Relaxed structures: Fm-3m ScSe(100) on I4/m Ba2CaWO6(110)

5 cells of ScSe(100) on 2 of Ba2CaWO6(110), with [031] along [1-10]; the film is strained by −2.8% and −2.8% in the plane and +0.9% along its normal. The learned potential PET-MAD placed the film on the substrate, for up to three pairs of terminations. DFT then relaxed up to 6 Å on each side of the interface, with the rest of the substrate held and the rest of the film rigid, and the same atoms of each slab alone.

The interface (20 Ba, 10 Ca, 60 O, 25 Sc, 25 Se and 10 W atoms), relaxed in r2SCAN+rVV10:
150
Lattice="5.9237 5.9258 0 -5.9279 5.9258 0 0 0 48" pbc="T T F"
Ca -2.957 2.967 7.395
Ca -2.96 8.893 7.395
O -1.317 4.611 7.527
O 4.609 4.611 7.527
O -1.312 1.333 7.58
O -4.595 4.609 7.584
O 1.331 4.609 7.584
O -4.597 7.253 7.615
O -1.314 7.259 7.58
O 1.328 7.253 7.615
W -0.004 5.922 7.784
W -0.006 11.848 7.784
Ba 0.005 2.96 9.557
Ba -2.964 5.931 9.56
O -0.039 5.888 9.588
Ba 2.961 5.931 9.56
O 5.886 5.888 9.588
Ba 0.003 8.886 9.557
O -2.924 2.999 9.746
O -2.926 8.925 9.746
O 1.604 1.609 11.647
O 1.602 7.535 11.647
O -1.607 1.605 11.709
W -2.963 2.965 11.682
W 2.963 2.965 11.682
O -4.319 4.323 11.706
O 1.607 4.323 11.706
O -1.609 7.531 11.709
Ca 0.001 0.001 11.788
O -1.606 4.321 11.762
O 4.32 4.321 11.762
Ca -0.001 5.927 11.788
O 2.924 2.925 13.629
O 2.921 8.851 13.629
Ba -0.001 2.963 13.803
Ba -2.965 5.926 13.803
Ba 2.961 5.926 13.803
Ba -0.003 8.889 13.803
O 0.038 0.038 13.977
O 0.036 5.964 13.977
O -1.36 4.568 15.844
O 4.566 4.568 15.844
W 0 0 15.898
O -1.359 1.358 15.898
Ca -2.964 2.963 15.898
Ca 2.962 2.963 15.898
O -4.569 4.567 15.898
O 1.357 4.567 15.898
W -0.002 5.926 15.898
O -1.361 7.284 15.898
O 1.358 1.358 15.952
O 1.356 7.284 15.952
O -0.04 5.888 17.818
O 5.886 5.888 17.818
Ba -0.001 2.963 17.993
Ba -2.965 5.926 17.993
Ba 2.961 5.926 17.993
Ba -0.003 8.889 17.993
O -2.926 3.001 18.167
O 3 3.001 18.167
O 1.604 1.605 20.033
O 1.602 7.53 20.033
Ca 0 0 20.087
O -1.605 1.605 20.087
W -2.964 2.963 20.087
W 2.962 2.963 20.087
O -4.323 4.321 20.087
O -1.606 4.321 20.141
O 1.603 4.321 20.087
O 4.32 4.321 20.141
Ca -0.002 5.926 20.087
O -1.607 7.53 20.087
O -2.982 8.84 22.021
O 2.905 8.861 22.015
Ba 2.956 5.93 22.145
Ba 0.002 8.884 22.109
Ba 0 2.973 22.158
Ba -2.959 5.926 22.153
O 0.145 0.168 22.36
O -0.095 5.836 22.372
O -1.329 10.523 24.104
O -1.364 1.431 24.247
O 1.329 7.261 24.166
W 0.021 0.056 24.282
O 1.368 4.499 24.259
O -4.516 4.617 24.299
W -0.016 5.879 24.304
Ca -2.917 8.918 24.269
Ca 2.91 8.86 24.271
O -1.415 4.5 24.392
O -1.414 7.236 24.362
O 1.424 1.427 24.46
Ba 0.003 8.896 26.017
Ba 2.977 5.951 26.123
Ba -0.037 2.968 26.207
Ba -2.992 5.845 26.194
O 0.092 5.812 26.177
O 5.833 5.992 26.151
O 2.504 8.652 26.833
O -2.288 9.47 26.973
Sc 2.122 8.559 28.727
Sc -1.881 9.556 28.846
Se -0.454 7.31 29.189
Se 0.695 10.785 29.187
Se 1.755 2.478 29.289
Se -1.544 3.755 29.313
Se 3.066 6.1 29.366
Sc 0.724 4.984 29.73
Sc -0.504 1.247 29.751
Sc -2.847 6.086 29.771
Sc -0.49 7.27 32.032
Sc 0.719 10.834 32.031
Sc 1.879 2.537 32.075
Sc -1.651 3.715 32.085
Sc 3.073 6.087 32.105
Se 1.892 8.459 32.106
Se -1.667 9.644 32.089
Se -0.48 1.34 32.304
Se 0.709 4.911 32.296
Se -2.849 6.091 32.312
Sc -0.477 1.353 34.936
Se 1.893 2.538 34.936
Se -1.663 3.723 34.936
Sc 0.707 4.908 34.936
Sc -2.849 6.094 34.936
Se 3.077 6.094 34.936
Se -0.479 7.279 34.936
Sc 1.891 8.464 34.936
Sc -1.665 9.649 34.936
Se 0.705 10.834 34.936
Se -0.482 1.341 37.59
Se 0.702 4.896 37.59
Se -2.854 6.082 37.59
Se 1.886 8.452 37.59
Se -1.67 9.637 37.59
Sc 1.889 2.526 37.802
Sc -1.667 3.711 37.802
Sc 3.073 6.081 37.802
Sc -0.483 7.266 37.802
Sc 0.701 10.822 37.802
Sc -0.484 1.342 40.17
Sc 0.7 4.897 40.17
Sc -2.856 6.083 40.17
Sc 1.884 8.453 40.17
Sc -1.672 9.638 40.17
Se 1.886 2.526 40.607
Se -1.67 3.711 40.607
Se 3.07 6.082 40.607
Se -0.486 7.267 40.607
Se 0.698 10.822 40.607

The strained slab of Fm-3m ScSe(100) alone (25 Sc and 25 Se atoms), relaxed in r2SCAN+rVV10:
50
Lattice="5.9237 5.9258 0 -5.9279 5.9258 0 0 0 25.6" pbc="T T F"
Se 1.905 2.542 6.837
Se -1.651 3.727 6.836
Se 3.089 6.098 6.836
Se -0.467 7.283 6.836
Se 0.717 10.838 6.836
Sc -0.465 1.357 7.466
Sc 0.719 4.913 7.466
Sc -2.837 6.098 7.466
Sc 1.903 8.468 7.466
Sc -1.653 9.653 7.466
Sc 1.905 2.543 9.595
Sc -1.651 3.728 9.594
Sc 3.089 6.098 9.594
Sc -0.467 7.284 9.594
Sc 0.717 10.839 9.594
Se -0.465 1.358 10.114
Se 0.719 4.913 10.114
Se -2.837 6.098 10.114
Se 1.903 8.469 10.114
Se -1.653 9.654 10.114
Sc -0.464 1.365 12.812
Se 1.906 2.55 12.812
Se -1.65 3.735 12.812
Sc 0.72 4.92 12.812
Sc -2.836 6.105 12.812
Se 3.089 6.105 12.812
Se -0.467 7.29 12.812
Sc 1.903 8.476 12.812
Sc -1.653 9.661 12.812
Se 0.717 10.846 12.812
Se -0.469 1.353 15.466
Se 0.715 4.908 15.466
Se -2.841 6.093 15.466
Se 1.899 8.464 15.466
Se -1.657 9.649 15.466
Sc 1.902 2.537 15.678
Sc -1.654 3.723 15.678
Sc 3.086 6.093 15.678
Sc -0.47 7.278 15.678
Sc 0.714 10.834 15.678
Sc -0.471 1.354 18.046
Sc 0.713 4.909 18.046
Sc -2.843 6.095 18.046
Sc 1.897 8.465 18.046
Sc -1.659 9.65 18.046
Se 1.899 2.538 18.484
Se -1.657 3.723 18.484
Se 3.083 6.093 18.484
Se -0.473 7.279 18.484
Se 0.71 10.834 18.484

The interface (20 Ba, 10 Ca, 60 O, 25 Sc, 25 Se and 10 W atoms), relaxed in r2SCAN+rVV10:
150
Lattice="5.9237 5.9258 0 -5.9279 5.9258 0 0 0 48" pbc="T T F"
O -0.32 5.603 7.421
O -0.323 11.529 7.421
O -2.87 3.053 7.776
Ba -0.032 3.129 7.755
Ba -2.803 5.892 7.76
Ba 3.123 5.892 7.76
O -2.872 8.978 7.776
Ba -0.034 9.055 7.755
Ca 0.018 0.018 9.646
O 1.601 1.62 9.584
Ca 0.016 5.943 9.646
O 1.599 7.546 9.584
W 2.959 2.96 9.687
O -4.312 4.333 9.701
O 1.614 4.333 9.701
O -1.615 7.518 9.703
O 4.311 7.518 9.703
W 2.957 8.886 9.687
O -1.597 4.308 9.842
O -1.599 10.233 9.842
O 2.876 2.876 11.616
O 2.874 8.802 11.616
Ba 0.003 2.966 11.818
Ba -2.961 5.931 11.818
Ba 2.965 5.931 11.818
Ba 0.001 8.892 11.818
O 0.048 0.047 11.971
O 0.046 5.973 11.971
O -1.36 4.568 13.832
O 4.566 4.568 13.832
W 0 0 13.886
O -1.359 1.358 13.886
O 1.358 1.358 13.94
Ca -2.964 2.963 13.886
Ca 2.962 2.963 13.886
O -4.569 4.567 13.886
O 1.357 4.567 13.886
W -0.002 5.926 13.886
O -1.361 7.284 13.886
O 1.356 7.284 13.94
O -0.04 5.888 15.806
O 5.886 5.888 15.806
Ba -0.001 2.963 15.98
Ba -2.965 5.926 15.98
Ba 2.961 5.926 15.98
Ba -0.003 8.889 15.98
O -2.926 3.001 16.155
O 3 3.001 16.155
O 1.604 1.605 18.021
O 1.602 7.53 18.021
Ca 0 0 18.075
O -1.605 1.605 18.075
W -2.964 2.963 18.075
W 2.962 2.963 18.075
O -4.323 4.321 18.075
O -1.606 4.321 18.129
O 1.603 4.321 18.075
O 4.32 4.321 18.129
Ca -0.002 5.926 18.075
O -1.607 7.53 18.075
O 2.924 2.925 19.996
O 2.921 8.851 19.996
Ba -0.001 2.963 20.17
Ba -2.965 5.926 20.17
Ba 2.961 5.926 20.17
Ba -0.003 8.889 20.17
O 0.038 0.038 20.344
O 0.036 5.964 20.344
O 1.338 10.443 22.125
Ca -2.941 2.954 22.237
O 1.361 4.516 22.244
O -1.354 4.561 22.194
O 4.549 4.583 22.191
O -1.316 7.294 22.245
Ca -2.937 8.872 22.247
W 0.017 5.891 22.255
O 1.418 7.229 22.307
W 0.033 11.807 22.287
O -1.303 1.354 22.388
O -4.525 7.239 22.362
O -0.021 5.886 24.163
O 0.07 11.621 24.242
Ba 2.958 5.83 24.271
Ba -2.857 6.057 24.341
Ba -0.013 8.745 24.262
Ba 0.158 2.972 24.381
O -3.341 3.398 24.434
O -2.707 8.928 24.55
O -1.559 1.611 26.036
O 1.695 7.482 26.008
W -2.893 2.898 26.132
O -1.606 4.277 26.101
O 1.572 4.296 26.24
O -1.611 7.452 26.441
Ca 0.011 0.067 26.543
W 3.064 3.199 26.464
Ca 0.034 5.918 26.49
O -4.19 7.449 26.495
O -1.562 10.287 27.098
O 2.032 9.729 27.396
Sc -2.848 7.035 28.026
Se 2.038 3.365 29.329
Se -1.449 4.799 29.307
Se 3.277 7.011 29.251
Sc 4.407 4.499 29.36
Se -5.09 5.904 29.396
Se -0.291 8.097 29.369
Sc 2.061 9.449 29.429
Sc -0.363 2.373 29.729
Sc 0.973 5.802 29.818
Sc 3.277 7.032 32.038
Sc 2.084 3.481 32.094
Sc -1.441 4.66 32.07
Sc -5.043 5.868 32.117
Sc -0.265 8.181 32.091
Se 4.467 4.643 32.155
Se -2.655 7.027 32.194
Se 2.088 9.416 32.189
Se -0.291 2.292 32.304
Se 0.921 5.845 32.348
Sc -0.278 2.291 34.951
Se 2.092 3.476 34.951
Se -1.464 4.661 34.951
Sc 4.462 4.661 34.951
Se -5.02 5.846 34.951
Sc 0.906 5.846 34.951
Sc -2.65 7.032 34.951
Se 3.276 7.032 34.951
Se -0.28 8.217 34.951
Sc 2.09 9.402 34.951
Se -0.283 2.279 37.605
Se 4.457 4.649 37.605
Se 0.901 5.834 37.605
Se -2.655 7.019 37.605
Se 2.085 9.39 37.605
Sc 2.088 3.464 37.818
Sc -1.468 4.649 37.818
Sc -5.024 5.834 37.818
Sc 3.272 7.019 37.818
Sc -0.284 8.204 37.818
Sc -0.285 2.28 40.185
Sc 4.455 4.65 40.185
Sc 0.899 5.836 40.185
Sc -2.657 7.021 40.185
Sc 2.083 9.391 40.185
Se 2.085 3.464 40.623
Se -1.471 4.649 40.623
Se -5.027 5.835 40.623
Se 3.269 7.02 40.623
Se -0.287 8.205 40.623
